Relaxed crystal structures

BeSiAs2 (I-42d), relaxed in r2SCAN0:
{"group": "I-42d", "cell": {"a": 5.313, "c": 10.594}, "sites": [["Be", "4a", 0, 0, 0], ["Si", "4b", 0, 0, 0.5], ["As", "8d", 0.2342, 0.25, 0.125]]}

GeSi (F-43m), relaxed in r2SCAN0:
{"group": "F-43m", "cell": {"a": 5.521}, "sites": [["Ge", "4a", 0, 0, 0], ["Si", "4c", 0.25, 0.25, 0.25]]}

Mg2Si (Fm-3m), relaxed in r2SCAN0:
{"group": "Fm-3m", "cell": {"a": 6.324}, "sites": [["Mg", "8c", 0.25, 0.25, 0.25], ["Si", "4a", 0, 0, 0]]}

MgSiAs2 (I-42d), relaxed in r2SCAN0:
{"group": "I-42d", "cell": {"a": 5.894, "c": 10.629}, "sites": [["Mg", "4a", 0, 0, 0], ["Si", "4b", 0, 0, 0.5], ["As", "8d", 0.2876, 0.25, 0.125]]}
